Relaxed point defects in LuGeSe3 (P-31c)

Each is one defect in a periodic cell, named by the atoms that it adds and removes. Nearby atoms may have rearranged, and its site needn't be the most stable one. Unless it was free, the lattice is the bulk crystal's, which may come from another functional.

One Se vacancy (Ge12Lu12Se35), relaxed in HSE06+D3(BJ):
59
Lattice="-9.9929 -5.7694 0 9.9929 -5.7694 0 0 0 13.0521" pbc="T T T"
Se -5.333 -5.813 1.441
Se 4.656 -3.791 1.443
Se 4.389 -7.689 1.523
Se 7.809 -5.729 1.544
Se -2.183 -3.878 1.543
Se 1.144 -1.914 1.52
Se 1.14 -9.631 1.604
Se 1.139 -5.743 1.6
Se -2.121 -7.686 1.659
Ge -6.591 -7.685 2.099
Ge -3.311 -1.919 2.111
Ge 0.079 -7.686 2.538
Lu 3.431 -5.563 3.035
Lu -6.56 -4.045 3.04
Lu -9.967 -5.772 3.304
Lu 0.029 -3.829 3.301
Lu -3.205 -9.591 3.37
Lu -3.203 -5.783 3.373
Ge 6.627 -7.686 4.448
Ge -6.589 -7.689 4.453
Ge 0.528 -7.687 4.934
Se -1.013 -9.63 5
Se 5.425 -5.754 5.003
Se -7.726 -5.708 5.013
Se -1.006 -5.74 4.999
Se -4.565 -3.852 5.004
Se 2.269 -3.901 5.011
Se -1.102 -1.917 5.04
Se -4.35 -7.687 5.095
Se 4.478 -7.65 8.038
Se 7.84 -5.807 8.036
Se -2.223 -3.859 8.038
Se 1.177 -1.896 8.046
Se 1.106 -9.612 8.055
Se -2.148 -7.658 8.057
Se -5.491 -5.805 8.064
Se 1.177 -5.82 8.065
Se 4.445 -3.851 8.069
Ge -3.28 -9.62 8.633
Ge 0.039 -3.854 8.629
Ge -6.625 -3.844 8.642
Lu -6.618 -7.694 9.815
Lu 0.038 -7.697 9.835
Lu -9.953 -5.777 9.803
Lu -3.283 -5.768 9.807
Lu 3.371 -5.771 9.825
Lu -3.292 -1.926 9.776
Ge -3.272 -9.631 10.975
Ge 0.035 -3.852 10.975
Ge -6.625 -3.841 10.983
Se -4.402 -7.665 11.548
Se -1.016 -9.634 11.581
Se 2.238 -7.656 11.585
Se -7.752 -5.805 11.568
Se -1.094 -5.805 11.581
Se 5.582 -5.821 11.556
Se -4.358 -3.836 11.552
Se 2.297 -3.846 11.57
Se -1.1 -1.892 11.551
